Relaxed point defects in MgMoO4 (P2/c)

Each is one defect in a periodic cell, named by the atoms that it adds and removes. Nearby atoms may have rearranged, and its site needn't be the most stable one. Unless it was free, the lattice is the bulk crystal's, which may come from another functional.

Ni in place of one Mg atom (Mg15Mo16NiO64, charge +3, atomic moments summing to 0.8 μB), loosely relaxed in HSE06:
96
Lattice="9.3801 -5.7002 0.0075 -9.3801 -5.7002 -0.0075 0.0024 -5.7002 -9.7688" pbc="T T T"
O -3.312 -14.846 -9.518
O -3.361 -9.108 -9.475
O 1.347 -9.114 -9.485
O 1.072 -15.026 -9.267
O -3.482 -12.12 -9.274
O 1.158 -12.122 -9.27
O 5.839 -12.119 -9.28
O 1.092 -6.297 -9.22
Mo -2.246 -13.169 -8.614
Mg 4.705 -10.336 -8.553
Mo -2.349 -7.469 -8.568
Ni -0.074 -16.274 -8.501
Mg -4.674 -10.364 -8.536
Mg 0.007 -10.323 -8.544
Mo 2.338 -7.449 -8.533
Mo 2.331 -13.118 -8.441
O -5.832 -12.106 -7.822
O -1.104 -12.106 -7.827
O 3.555 -12.061 -7.811
O -1.113 -6.278 -7.828
O -1.211 -15.008 -7.724
O -6.115 -9.151 -7.658
O -1.333 -9.109 -7.61
O 3.375 -9.104 -7.614
O 6.202 -8.026 -7.066
O -3.326 -7.913 -7.052
O 1.343 -7.909 -7.052
O 1.338 -13.553 -6.98
O 1.016 -4.932 -6.956
O -3.522 -10.694 -6.85
O 1.185 -10.654 -6.84
O 5.869 -10.716 -6.845
Mg -0.027 -12.375 -6.066
Mo 7.01 -9.657 -6.063
Mo -7.084 -9.609 -6.107
Mo -2.333 -9.632 -6.108
Mo 2.389 -9.616 -6.111
Mg -4.688 -6.756 -6.094
Mg 4.77 -6.764 -6.137
Mg -0.019 -6.711 -6.113
O -5.912 -10.699 -5.434
O -1.136 -10.69 -5.382
O 3.564 -10.702 -5.394
O -1.155 -5.007 -5.371
O -6.055 -8 -5.211
O -1.309 -7.955 -5.158
O 3.364 -7.91 -5.195
O 8.051 -7.955 -5.131
O -8.066 -9.169 -4.624
O -3.333 -9.183 -4.609
O 6.023 -9.217 -4.611
O 1.384 -9.139 -4.591
O 1.181 -12.1 -4.38
O -3.517 -6.462 -4.391
O 1.163 -6.353 -4.43
O 5.858 -6.438 -4.397
Mg 4.763 -10.507 -3.695
Mg -4.682 -10.408 -3.678
Mg 0.03 -10.37 -3.678
Mo -7.033 -7.486 -3.661
Mo -2.299 -7.504 -3.667
Mo 2.323 -7.449 -3.732
Mg -0.023 -4.662 -3.65
Mo 7.074 -7.463 -3.629
O -1.148 -12.073 -2.9
O -5.814 -6.442 -2.947
O -1.139 -6.413 -2.937
O 3.535 -6.449 -2.938
O 3.45 -9.259 -2.782
O -6.024 -9.177 -2.728
O -1.302 -9.183 -2.71
O -1.36 -3.452 -2.725
O 1.387 -7.956 -2.176
O 1.342 -2.227 -2.168
O -3.292 -8.004 -2.129
O 6.028 -7.937 -2.142
O 1.189 -10.648 -1.941
O -3.541 -5.017 -1.923
O 1.155 -4.981 -1.945
O 5.909 -5.021 -1.923
Mo 2.461 -9.591 -1.367
Mo -2.321 -9.628 -1.225
Mg -4.647 -6.773 -1.221
Mg 4.649 -6.754 -1.207
Mg 0.044 -6.668 -1.25
Mo -2.366 -3.915 -1.225
Mo 2.353 -3.922 -1.214
Mg 0.028 -0.99 -1.201
O -5.881 -4.957 -0.467
O -1.163 -4.954 -0.485
O 3.536 -4.994 -0.481
O -1.073 -10.667 -0.319
O 3.176 -8.032 -0.261
O -1.246 -7.93 -0.311
O -1.331 -2.212 -0.263
O 3.326 -2.196 -0.279

Ni in place of one Mg atom (Mg15Mo16NiO64, charge +2), loosely relaxed in HSE06:
96
Lattice="9.3801 -5.7002 0.0075 -9.3801 -5.7002 -0.0075 0.0024 -5.7002 -9.7688" pbc="T T T"
O -3.323 -14.853 -9.51
O -3.35 -9.107 -9.481
O 1.343 -9.108 -9.484
O 1.202 -14.972 -9.349
O -3.501 -12.111 -9.27
O 1.137 -12.098 -9.271
O 5.852 -12.111 -9.281
O 1.112 -6.277 -9.233
Mo -2.262 -13.164 -8.613
Mg 4.689 -10.362 -8.55
Mo -2.32 -7.446 -8.561
Ni 0.012 -16.206 -8.546
Mo 2.278 -13.166 -8.484
Mg -4.666 -10.364 -8.545
Mg 0.01 -10.332 -8.549
Mo 2.345 -7.447 -8.534
O -1.091 -6.275 -7.857
O -5.829 -12.111 -7.814
O -1.118 -12.099 -7.827
O 3.52 -12.115 -7.829
O -1.181 -14.971 -7.742
O -6.035 -9.155 -7.592
O -1.323 -9.109 -7.614
O 3.369 -9.109 -7.617
O 6.181 -8.019 -7.065
O -3.31 -7.897 -7.052
O 1.346 -7.908 -7.052
O 1.326 -13.595 -6.993
O 1.057 -4.919 -6.982
O 5.879 -10.711 -6.85
O -3.514 -10.691 -6.847
O 1.178 -10.655 -6.84
Mg -0.016 -12.383 -6.082
Mo -7.037 -9.616 -6.116
Mo -2.331 -9.619 -6.112
Mo 2.379 -9.612 -6.102
Mo 7.033 -9.646 -6.089
Mg 4.752 -6.775 -6.118
Mg -4.702 -6.75 -6.112
Mg -0.004 -6.696 -6.121
O -5.893 -10.723 -5.408
O -1.138 -10.684 -5.383
O 3.558 -10.706 -5.395
O -1.138 -4.999 -5.39
O -6.047 -7.996 -5.199
O -1.319 -7.937 -5.164
O 3.371 -7.946 -5.163
O 8.059 -7.955 -5.147
O -8.044 -9.177 -4.617
O -3.34 -9.179 -4.612
O 1.366 -9.159 -4.596
O 6.041 -9.222 -4.623
O 1.171 -12.106 -4.387
O -3.531 -6.442 -4.388
O 1.17 -6.387 -4.42
O 5.863 -6.443 -4.398
Mg -4.679 -10.417 -3.665
Mg 0.021 -10.376 -3.667
Mg 4.7 -10.433 -3.662
Mo -7.043 -7.494 -3.665
Mo -2.321 -7.493 -3.67
Mo 2.323 -7.478 -3.678
Mg -0.002 -4.675 -3.658
Mo 7.075 -7.478 -3.642
O -1.151 -12.089 -2.907
O -5.83 -6.445 -2.95
O -1.153 -6.406 -2.941
O 3.536 -6.446 -2.921
O -6.022 -9.18 -2.722
O -1.316 -9.178 -2.716
O 3.359 -9.226 -2.696
O -1.348 -3.459 -2.73
O 1.339 -7.956 -2.174
O 6.027 -7.945 -2.156
O 1.338 -2.237 -2.162
O -3.316 -7.995 -2.138
O 1.156 -10.699 -1.934
O -3.542 -5.005 -1.933
O 1.156 -4.985 -1.943
O 5.912 -5.021 -1.914
Mo -2.32 -9.615 -1.217
Mo 2.368 -9.648 -1.23
Mg 4.647 -6.776 -1.198
Mg -4.661 -6.749 -1.226
Mg 0.032 -6.685 -1.246
Mo -2.363 -3.912 -1.225
Mo 2.349 -3.92 -1.214
Mg 0.025 -0.995 -1.204
O -5.86 -5.014 -0.475
O -1.162 -4.955 -0.486
O 3.532 -4.992 -0.478
O -1.038 -10.619 -0.342
O 3.213 -8.021 -0.257
O -1.309 -7.895 -0.335
O -1.326 -2.206 -0.273
O 3.33 -2.197 -0.274

Ni in place of one Mg atom (Mg15Mo16NiO64, charge +1, atomic moments summing to 1 μB), loosely relaxed in HSE06:
96
Lattice="9.3801 -5.7002 0.0075 -9.3801 -5.7002 -0.0075 0.0024 -5.7002 -9.7688" pbc="T T T"
O 1.319 -14.866 -9.459
O -3.339 -14.847 -9.5
O -3.354 -9.152 -9.496
O 1.336 -9.117 -9.491
O -3.513 -12.108 -9.276
O 1.154 -12.077 -9.295
O 5.843 -12.107 -9.275
O 1.117 -6.314 -9.234
Mo -2.296 -13.166 -8.587
Mo 2.323 -13.155 -8.554
Mg -4.679 -10.373 -8.551
Mg 0.01 -10.354 -8.556
Mo -2.355 -7.482 -8.553
Ni -0.006 -16.166 -8.525
Mg 4.688 -10.376 -8.548
Mo 2.337 -7.448 -8.543
O -5.84 -12.107 -7.817
O -1.128 -12.106 -7.825
O 3.532 -12.104 -7.829
O -1.166 -6.417 -7.801
O -1.248 -14.939 -7.693
O -6.03 -9.153 -7.614
O -1.343 -9.167 -7.609
O 3.362 -9.124 -7.619
O 6.123 -7.992 -7.055
O 1.34 -7.917 -7.052
O 1.342 -13.602 -7.043
O -3.359 -7.956 -7.048
O 1.046 -4.909 -6.97
O -3.534 -10.714 -6.836
O 1.169 -10.666 -6.845
O 5.866 -10.707 -6.841
Mg 0.003 -12.401 -6.104
Mo -7.051 -9.595 -6.138
Mo -2.346 -9.638 -6.11
Mo 2.365 -9.614 -6.107
Mo 7.034 -9.644 -6.095
Mg 4.73 -6.755 -6.116
Mg -4.701 -6.741 -6.119
Mg -0.011 -6.722 -6.108
O -5.903 -10.699 -5.419
O -1.149 -10.696 -5.375
O 3.549 -10.697 -5.389
O -1.149 -5.004 -5.387
O -6.05 -7.975 -5.204
O -1.335 -7.953 -5.164
O 3.371 -7.942 -5.168
O 8.058 -7.948 -5.16
O -8.056 -9.161 -4.633
O -3.351 -9.18 -4.597
O 1.353 -9.154 -4.608
O 6.04 -9.194 -4.618
O 1.164 -12.105 -4.399
O -3.538 -6.434 -4.392
O 1.169 -6.4 -4.42
O 5.859 -6.429 -4.396
Mg -4.691 -10.403 -3.671
Mg 0.019 -10.378 -3.669
Mg 4.679 -10.384 -3.657
Mo -7.042 -7.481 -3.672
Mo -2.34 -7.492 -3.672
Mo 2.347 -7.472 -3.668
Mo 7.068 -7.474 -3.653
Mg 0.003 -4.684 -3.669
O -5.839 -6.425 -2.956
O -1.151 -12.092 -2.909
O -1.157 -6.415 -2.946
O 3.544 -6.406 -2.936
O -6.027 -9.161 -2.738
O -1.319 -9.176 -2.704
O 3.348 -9.163 -2.716
O -1.337 -3.458 -2.741
O 1.338 -7.931 -2.173
O 6.033 -7.944 -2.166
O 1.334 -2.227 -2.166
O -3.328 -7.979 -2.136
O -3.533 -4.999 -1.957
O 1.157 -4.976 -1.955
O 1.154 -10.689 -1.946
O 5.905 -5.01 -1.915
Mo -2.322 -9.61 -1.206
Mo 2.342 -9.624 -1.21
Mg -4.676 -6.718 -1.23
Mg 0.019 -6.691 -1.243
Mg 4.684 -6.741 -1.217
Mo -2.35 -3.918 -1.233
Mo 2.345 -3.909 -1.223
Mg 0.011 -0.997 -1.198
O -5.847 -4.991 -0.49
O -1.154 -4.973 -0.498
O 3.536 -4.969 -0.491
O -1.062 -10.613 -0.334
O -1.321 -7.905 -0.313
O 3.325 -7.944 -0.286
O -1.34 -2.226 -0.284
O 3.33 -2.197 -0.284

Ni in place of one Mg atom (Mg15Mo16NiO64, atomic moments summing to 2 μB), loosely relaxed in HSE06:
96
Lattice="9.3801 -5.7002 0.0075 -9.3801 -5.7002 -0.0075 0.0024 -5.7002 -9.7688" pbc="T T T"
O -3.349 -14.855 -9.492
O 1.323 -14.875 -9.464
O -3.351 -9.154 -9.491
O 1.343 -9.155 -9.482
O -3.529 -12.107 -9.279
O 1.151 -12.108 -9.278
O 5.842 -12.111 -9.276
O 1.159 -6.399 -9.278
Mo -2.33 -13.175 -8.56
Mg -4.69 -10.383 -8.553
Mo -2.344 -7.473 -8.552
Ni 0.002 -16.17 -8.549
Mo 2.336 -13.175 -8.539
Mg 0.003 -10.381 -8.549
Mg 4.696 -10.384 -8.545
Mo 2.348 -7.474 -8.545
O -5.836 -12.111 -7.823
O -1.145 -12.108 -7.821
O 3.535 -12.108 -7.82
O -1.153 -6.399 -7.821
O -1.318 -14.874 -7.633
O -6.026 -9.156 -7.614
O -1.338 -9.155 -7.617
O 3.357 -9.154 -7.608
O 1.348 -13.624 -7.028
O -3.348 -7.937 -7.045
O 1.342 -7.931 -7.041
O 6.05 -7.949 -7.042
O 1.147 -4.973 -6.855
O -3.533 -10.689 -6.842
O 1.158 -10.683 -6.838
O 5.854 -10.694 -6.836
Mg 0 -12.406 -6.105
Mo -7.037 -9.622 -6.113
Mo -2.344 -9.622 -6.109
Mo 2.351 -9.622 -6.103
Mo 7.053 -9.628 -6.116
Mg -4.69 -6.713 -6.111
Mg -0.001 -6.705 -6.107
Mg 4.697 -6.725 -6.106
O -5.852 -10.698 -5.386
O -1.151 -10.689 -5.379
O 3.539 -10.693 -5.375
O -1.142 -4.993 -5.38
O -6.028 -7.943 -5.174
O -1.338 -7.939 -5.172
O 3.356 -7.946 -5.162
O 8.049 -7.94 -5.167
O -8.039 -9.163 -4.605
O -3.351 -9.162 -4.606
O 1.342 -9.162 -4.6
O 6.041 -9.163 -4.605
O 1.156 -12.106 -4.394
O -3.535 -6.411 -4.397
O 1.16 -6.414 -4.396
O 5.846 -6.412 -4.395
Mg -4.689 -10.393 -3.669
Mg 0.001 -10.387 -3.665
Mg 4.692 -10.375 -3.661
Mo -7.035 -7.476 -3.67
Mo -2.342 -7.475 -3.667
Mo 2.345 -7.48 -3.655
Mo 7.036 -7.481 -3.665
Mg 0.002 -4.687 -3.664
O -1.157 -12.114 -2.935
O -5.842 -6.412 -2.941
O -1.153 -6.406 -2.936
O 3.538 -6.412 -2.928
O -6.026 -9.162 -2.731
O -1.339 -9.162 -2.733
O 3.342 -9.165 -2.717
O -1.338 -3.462 -2.73
O -3.35 -7.943 -2.163
O 1.333 -7.94 -2.155
O 6.025 -7.945 -2.159
O 1.341 -2.238 -2.157
O -3.538 -4.993 -1.953
O 1.145 -10.693 -1.948
O 1.153 -4.989 -1.949
O 5.854 -4.997 -1.943
Mo -2.341 -9.621 -1.223
Mo 2.33 -9.627 -1.205
Mg -4.688 -6.713 -1.225
Mg 0.002 -6.705 -1.225
Mg 4.684 -6.724 -1.216
Mo -2.347 -3.922 -1.229
Mo 2.347 -3.924 -1.221
Mg 0.003 -1.005 -1.222
O -1.144 -10.673 -0.474
O -5.851 -4.995 -0.493
O -1.156 -4.982 -0.49
O 3.536 -4.99 -0.487
O -1.345 -7.924 -0.302
O 3.333 -7.95 -0.28
O -1.34 -2.231 -0.287
O 3.35 -2.237 -0.284

Ni in place of one Mg atom (Mg15Mo16NiO64, charge -1, atomic moments summing to 1 μB), loosely relaxed in HSE06:
96
Lattice="9.3801 -5.7002 0.0075 -9.3801 -5.7002 -0.0075 0.0024 -5.7002 -9.7688" pbc="T T T"
O 1.312 -14.884 -9.475
O -3.345 -14.841 -9.487
O -3.354 -9.153 -9.525
O 1.356 -9.157 -9.485
O -3.526 -12.093 -9.29
O 1.15 -12.112 -9.278
O 1.184 -6.412 -9.303
O 5.784 -12.065 -9.238
Mo -2.338 -13.17 -8.563
Mg -4.679 -10.365 -8.553
Mg -0.003 -10.371 -8.558
Mo -2.345 -7.494 -8.585
Mo 2.365 -7.478 -8.553
Ni -0.037 -16.218 -8.544
Mo 2.336 -13.177 -8.533
Mg 4.73 -10.407 -8.546
O -5.827 -12.103 -7.833
O -1.146 -12.105 -7.827
O 3.514 -12.108 -7.796
O -1.094 -6.373 -7.826
O -1.32 -14.865 -7.633
O -6.034 -9.154 -7.622
O -1.328 -9.165 -7.605
O 3.376 -9.163 -7.615
O 6.044 -7.94 -7.053
O 1.336 -13.628 -7.023
O -3.351 -7.969 -6.992
O 1.365 -7.931 -7.047
O -3.551 -10.708 -6.839
O 1.166 -10.678 -6.848
O 5.859 -10.686 -6.811
O 1.158 -4.981 -6.847
Mg -0.013 -12.386 -6.107
Mo -7.044 -9.618 -6.115
Mo -2.372 -9.595 -6.129
Mo 2.36 -9.619 -6.11
Mo 7.071 -9.622 -6.116
Mg -4.659 -6.73 -6.112
Mg -0.027 -6.722 -6.139
Mg 4.709 -6.708 -6.114
O -5.852 -10.686 -5.381
O -1.16 -10.669 -5.388
O 3.546 -10.687 -5.372
O -1.135 -4.99 -5.37
O -6.024 -7.934 -5.173
O 3.371 -7.936 -5.164
O 8.05 -7.934 -5.184
O -1.326 -7.941 -5.148
O -8.041 -9.16 -4.604
O -3.351 -9.154 -4.58
O 1.35 -9.164 -4.612
O 6.045 -9.151 -4.607
O 1.159 -12.103 -4.403
O -3.529 -6.401 -4.393
O 1.165 -6.428 -4.403
O 5.844 -6.405 -4.398
Mg -4.679 -10.383 -3.67
Mg -0.017 -10.376 -3.686
Mg 4.707 -10.357 -3.657
Mo -7.03 -7.468 -3.675
Mo -2.342 -7.479 -3.666
Mo 2.363 -7.482 -3.656
Mo 7.032 -7.481 -3.674
Mg 0.005 -4.693 -3.665
O -1.153 -12.112 -2.949
O -5.843 -6.401 -2.941
O -1.145 -6.411 -2.933
O 3.544 -6.41 -2.918
O -1.328 -3.46 -2.755
O -6.02 -9.156 -2.738
O -1.335 -9.159 -2.72
O 3.338 -9.158 -2.726
O -3.351 -7.933 -2.155
O 1.337 -7.937 -2.153
O 6.029 -7.939 -2.178
O 1.347 -2.233 -2.164
O 1.14 -10.69 -1.965
O -3.523 -4.976 -1.964
O 1.164 -4.986 -1.957
O 5.845 -4.987 -1.946
Mo -2.344 -9.618 -1.221
Mo 2.312 -9.621 -1.206
Mg -4.677 -6.693 -1.233
Mg -0.002 -6.708 -1.224
Mg 4.719 -6.724 -1.176
Mo -2.315 -3.912 -1.229
Mo 2.355 -3.917 -1.225
Mg -0.008 -1.022 -1.229
O -1.156 -10.69 -0.498
O -5.852 -4.979 -0.501
O -1.136 -5.005 -0.498
O 3.532 -4.984 -0.487
O -1.341 -7.929 -0.297
O 3.329 -7.941 -0.273
O -1.298 -2.271 -0.333
O 3.369 -2.237 -0.295

Ni in place of one Mg atom (Mg15Mo16NiO64, charge -2), loosely relaxed in HSE06:
96
Lattice="9.3801 -5.7002 0.0075 -9.3801 -5.7002 -0.0075 0.0024 -5.7002 -9.7688" pbc="T T T"
O 1.325 -14.889 -9.491
O -3.334 -14.848 -9.457
O -3.348 -9.159 -9.493
O 1.338 -9.162 -9.47
O -3.534 -12.09 -9.293
O 1.156 -12.13 -9.266
O 5.824 -12.089 -9.257
O 1.165 -6.435 -9.305
Mo -2.365 -13.191 -8.568
Mg -4.708 -10.378 -8.561
Mg 0.001 -10.405 -8.554
Mo -2.34 -7.485 -8.565
Ni 0.003 -16.211 -8.546
Mo 2.376 -13.191 -8.531
Mg 4.718 -10.383 -8.538
Mo 2.343 -7.49 -8.536
O -5.824 -12.097 -7.85
O -1.148 -12.132 -7.835
O 3.545 -12.087 -7.806
O -1.151 -6.437 -7.79
O -6.041 -9.146 -7.652
O -1.314 -14.888 -7.608
O -1.332 -9.169 -7.624
O 3.356 -9.16 -7.606
O 1.354 -13.633 -7.019
O -3.352 -7.952 -7.027
O 1.338 -7.934 -7.025
O 6.025 -7.933 -7.045
O -3.539 -10.69 -6.849
O 1.155 -10.692 -6.846
O 5.852 -10.673 -6.811
O 1.135 -5.017 -6.81
Mg -0.008 -12.409 -6.119
Mo -7.066 -9.612 -6.117
Mo -2.354 -9.601 -6.122
Mo 2.341 -9.621 -6.104
Mo 7.086 -9.613 -6.118
Mg -4.671 -6.709 -6.107
Mg -0.001 -6.695 -6.095
Mg 4.676 -6.688 -6.123
O -5.834 -10.683 -5.405
O -1.157 -10.686 -5.39
O 3.536 -10.685 -5.37
O -1.137 -4.994 -5.343
O -6.016 -7.932 -5.155
O -1.332 -7.938 -5.165
O 3.366 -7.939 -5.169
O 8.037 -7.934 -5.19
O -8.06 -9.156 -4.597
O -3.351 -9.153 -4.599
O 1.329 -9.168 -4.614
O 6.048 -9.149 -4.566
O 1.146 -12.112 -4.417
O -3.531 -6.396 -4.398
O 1.168 -6.438 -4.368
O 5.832 -6.397 -4.4
Mg -4.691 -10.37 -3.671
Mg -0.01 -10.4 -3.681
Mg 4.694 -10.356 -3.659
Mo -7.038 -7.472 -3.674
Mo -2.347 -7.475 -3.662
Mo 6.999 -7.498 -3.679
Mo 2.383 -7.501 -3.645
Mg 0.01 -4.696 -3.645
O -1.168 -12.136 -2.956
O -5.848 -6.401 -2.939
O -1.146 -6.41 -2.923
O 3.551 -6.395 -2.927
O 3.333 -9.149 -2.759
O -6.029 -9.153 -2.738
O -1.321 -9.163 -2.729
O -1.327 -3.463 -2.72
O -3.361 -7.934 -2.175
O 6.015 -7.943 -2.159
O 1.333 -2.234 -2.162
O 1.345 -7.937 -2.134
O 1.136 -10.697 -1.987
O -3.533 -4.986 -1.956
O 1.159 -4.983 -1.933
O 5.838 -4.984 -1.933
Mo -2.312 -9.62 -1.216
Mo 2.3 -9.616 -1.201
Mg -4.702 -6.705 -1.23
Mg 0.009 -6.709 -1.212
Mg 4.706 -6.691 -1.201
Mo -2.335 -3.917 -1.225
Mo 2.358 -3.899 -1.208
Mg -0.002 -0.993 -1.231
O -1.138 -10.719 -0.501
O -5.847 -4.977 -0.514
O -1.148 -5 -0.488
O 3.54 -4.987 -0.482
O -1.348 -7.938 -0.309
O 3.357 -7.94 -0.283
O -1.331 -2.236 -0.304
O 3.354 -2.247 -0.306
